Relaxed crystal structures

Sn2VO6 (C2/m), relaxed in r2SCAN+U+rVV10:
{"group": "C2/m", "cell": {"a": 5.334, "b": 3.157, "c": 13.023, "beta": 90.95}, "sites": [["Sn", "4i", 0.3435, 0, 0.6688], ["V", "2a", 0, 0, 0], ["O", "4i", 0.0123, 0, 0.7471], ["O", "4i", 0.3252, 0, 0.4093], ["O", "4i", 0.3264, 0, 0.0659]]}

Sn2VO6 (P42/mnm), relaxed in r2SCAN+U+rVV10:
{"group": "P4_2/mnm", "cell": {"a": 4.636, "c": 9.413}, "sites": [["V", "2a", 0, 0, 0], ["Sn", "4e", 0, 0, 0.3333], ["O", "4f", 0.2918, 0.2918, 0], ["O", "8j", 0.3098, 0.3098, 0.3404]]}

Sn2VO6 (Pbcn), relaxed in r2SCAN+U+rVV10:
{"group": "Pbcn", "cell": {"a": 13.892, "b": 5.59, "c": 5.128}, "sites": [["V", "4c", 0, 0.1525, 0.25], ["Sn", "8d", 0.1633, 0.3288, 0.7368], ["O", "8d", 0.0868, 0.3719, 0.3954], ["O", "8d", 0.0716, 0.1086, 0.9243], ["O", "8d", 0.2559, 0.0987, 0.5609]]}

Sn2VO6 (Pmn21), relaxed in r2SCAN+U+rVV10:
{"group": "Pmn2_1", "cell": {"a": 3.141, "b": 13.97, "c": 4.622}, "sites": [["V", "2a", 0, 0.9246, 0.982], ["Sn", "2a", 0, 0.2381, -0.0255], ["Sn", "2a", 0, 0.5873, -0.0239], ["O", "2a", 0, 0.0148, 0.2585], ["O", "2a", 0, 0.3454, 0.278], ["O", "2a", 0, 0.6939, 0.2801], ["O", "2a", 0, 0.8296, 0.6773], ["O", "2a", 0, 0.1374, 0.6481], ["O", "2a", 0, 0.4794, 0.6758]]}

Sn2VO6 (P21/c), relaxed in r2SCAN+U+rVV10:
{"group": "P2_1/c", "cell": {"a": 7.793, "b": 4.652, "c": 5.579, "beta": 92.14}, "sites": [["V", "2a", 0, 0, 0], ["Sn", "4e", 0.3257, 0.0027, 0.3361], ["O", "4e", 0.0884, 0.2896, 0.7921], ["O", "4e", 0.4324, 0.316, 0.1387], ["O", "4e", 0.777, 0.3216, 0.4715]]}

Sn2VO6 (Pmn21), relaxed in r2SCAN+U+rVV10:
{"group": "Pmn2_1", "cell": {"a": 3.14, "b": 56.083, "c": 4.599}, "sites": [["V", "2a", 0, 0.8681, 0.9837], ["V", "2a", 0, 0.9434, 0.982], ["V", "2a", 0, 0.0187, 0.9819], ["V", "2a", 0, 0.0941, 0.9817], ["Sn", "2a", 0, 0.1726, 0.9756], ["Sn", "2a", 0, 0.2599, 0.977], ["Sn", "2a", 0, 0.3472, 0.9773], ["Sn", "2a", 0, 0.4345, 0.9773], ["Sn", "2a", 0, 0.5218, 0.9773], ["Sn", "2a", 0, 0.6091, 0.9773], ["Sn", "2a", 0, 0.6965, 0.9774], ["Sn", "2a", 0, 0.7838, 0.9779], ["O", "2a", 0, 0.8903, 0.265], ["O", "2a", 0, 0.9655, 0.2662], ["O", "2a", 0, 0.0409, 0.266], ["O", "2a", 0, 0.1166, 0.2605], ["O", "2a", 0, 0.8443, 0.6799], ["O", "2a", 0, 0.9216, 0.6558], ["O", "2a", 0, 0.997, 0.6548], ["O", "2a", 0, 0.0724, 0.6547], ["O", "2a", 0, 0.1474, 0.6497], ["O", "2a", 0, 0.1996, 0.2764], ["O", "2a", 0, 0.2875, 0.2701], ["O", "2a", 0, 0.3749, 0.269], ["O", "2a", 0, 0.4622, 0.2689], ["O", "2a", 0, 0.5495, 0.2689], ["O", "2a", 0, 0.6368, 0.2691], ["O", "2a", 0, 0.724, 0.2704], ["O", "2a", 0, 0.8107, 0.2791], ["O", "2a", 0, 0.2325, 0.6822], ["O", "2a", 0, 0.3195, 0.6852], ["O", "2a", 0, 0.4068, 0.6857], ["O", "2a", 0, 0.4941, 0.6858], ["O", "2a", 0, 0.5815, 0.6857], ["O", "2a", 0, 0.6688, 0.6853], ["O", "2a", 0, 0.7564, 0.6828]]}

Sn2VO6 (Pnnm), relaxed in r2SCAN+U+rVV10:
{"group": "Pnnm", "cell": {"a": 4.633, "b": 13.916, "c": 3.138}, "sites": [["Sn", "4g", 0.002, 0.3373, 0], ["V", "2a", 0, 0, 0], ["O", "4g", 0.2869, 0.9039, 0], ["O", "4g", 0.3124, 0.5603, 0], ["O", "4g", 0.3146, 0.2326, 0]]}

Sn2VO6 (Amm2), relaxed in r2SCAN+U+rVV10:
{"group": "Amm2", "cell": {"a": 3.13, "b": 19.624, "c": 6.661}, "sites": [["V", "2a", 0, 0, 0.985], ["V", "2b", 0.5, 0, 0.4692], ["Sn", "4d", 0, 0.1632, 0.5155], ["Sn", "4e", 0.5, 0.1648, 0.0158], ["O", "2b", 0.5, 0, 0.2073], ["O", "2b", 0.5, 0, 0.8221], ["O", "4e", 0.5, 0.1657, 0.319], ["O", "4e", 0.5, 0.1644, 0.7122], ["O", "4d", 0, 0.0953, 0.016], ["O", "4d", 0, 0.0602, 0.508], ["O", "4d", 0, 0.2313, 0.0154]]}

Sn2VO6 (Pnma), relaxed in r2SCAN+U+rVV10:
{"group": "Pbnm", "cell": {"a": 4.723, "b": 28.137, "c": 3.148}, "sites": [["V", "4c", -0.0319, 0.0437, 0.25], ["Sn", "4c", 0.4726, 0.1219, 0.75], ["Sn", "4c", -0.028, 0.2073, 0.25], ["O", "4c", 0.8102, 0.987, 0.25], ["O", "4c", 0.2685, 0.0895, 0.25], ["O", "4c", 0.7859, 0.0711, 0.75], ["O", "4c", 0.1673, 0.1741, 0.75], ["O", "4c", 0.6663, 0.1553, 0.25], ["O", "4c", 0.2761, 0.2596, 0.25]]}

VO2 (P21/c), no spin, relaxed in r2SCAN+U+rVV10:
{"group": "P2_1/c", "cell": {"a": 5.575, "b": 4.542, "c": 5.369, "beta": 121.91}, "sites": [["V", "4e", 0.2335, 0.9753, 0.0302], ["O", "4e", 0.1088, 0.2186, 0.2129], ["O", "4e", 0.401, 0.702, 0.3017]]}

Sn2VO6 (P21), relaxed in r2SCAN+U+rVV10:
{"group": "P2_1", "cell": {"a": 7.795, "b": 4.646, "c": 5.588, "beta": 92.15}, "sites": [["V", "2a", 0.3357, 0.01, 0.0751], ["Sn", "2a", -0.0032, 0.0141, 0.7549], ["Sn", "2a", 0.6625, 0.0087, 0.4146], ["O", "2a", 0.0987, 0.3311, 0.5548], ["O", "2a", 0.4396, 0.2943, 0.8932], ["O", "2a", 0.7641, 0.3195, 0.2037], ["O", "2a", 0.8874, 0.6976, 0.9475], ["O", "2a", 0.2405, 0.7177, 0.2777], ["O", "2a", 0.5728, 0.6897, 0.6279]]}

Sn2VO6 (P21/c), relaxed in r2SCAN+U+rVV10:
{"group": "P2_1/c", "cell": {"a": 9.272, "b": 4.638, "c": 10.485, "beta": 116.15}, "sites": [["Sn", "4e", 0.0892, 0.0013, 0.1692], ["Sn", "4e", 0.2596, 0.0046, 0.5044], ["V", "4e", 0.4232, 0.5059, 0.3387], ["O", "4e", 0.0689, 0.683, 0.8363], ["O", "4e", 0.1027, 0.1854, 0.9989], ["O", "4e", 0.2445, 0.6813, 0.175], ["O", "4e", 0.2772, 0.2084, 0.3351], ["O", "4e", 0.4092, 0.6882, 0.4982], ["O", "4e", 0.4409, 0.218, 0.6747]]}
